Relaxed structures: Cu7In3 with Zn on 6 of 28 Cu sites

The cell and atoms relaxed within their starting symmetry. The learned potential PET-MAD chose the sites of any additives.

The crystal (Cu22In12Zn6), relaxed in r2SCAN:
{"group": "P-1", "cell": {"a": 6.753, "b": 9.096, "c": 10.156, "alpha": 106.35, "beta": 96.49, "gamma": 90.68}, "sites": [["Cu", "1a", 0, 0, 0], ["Cu", "1b", 0, 0, 0.5], ["Cu", "2i", 0.033, 0.9747, 0.748], ["Cu", "2i", 0.1399, 0.2407, 0.7145], ["Cu", "2i", 0.1536, 0.5416, 0.6976], ["Cu", "2i", 0.1539, 0.5746, 0.2255], ["Cu", "2i", 0.246, 0.4564, 0.4386], ["Cu", "2i", 0.2818, 0.151, 0.4154], ["Cu", "2i", 0.2968, 0.1483, 0.9381], ["Cu", "2i", 0.3321, 0.0041, 0.1623], ["Cu", "2i", 0.433, 0.7095, 0.1291], ["Cu", "2i", 0.4668, 0.4072, 0.1365], ["In", "2i", 0.0599, 0.7116, 0.5141], ["In", "2i", 0.1368, 0.2672, 0.1874], ["In", "2i", 0.2173, 0.4699, 0.9427], ["In", "2i", 0.332, 0.8422, 0.9007], ["In", "2i", 0.3761, 0.009, 0.6411], ["In", "2i", 0.473, 0.359, 0.6317], ["Zn", "2i", 0.067, 0.7727, 0.0896], ["Zn", "2i", 0.2347, 0.8632, 0.3362], ["Zn", "2i", 0.4502, 0.6866, 0.6455]]}
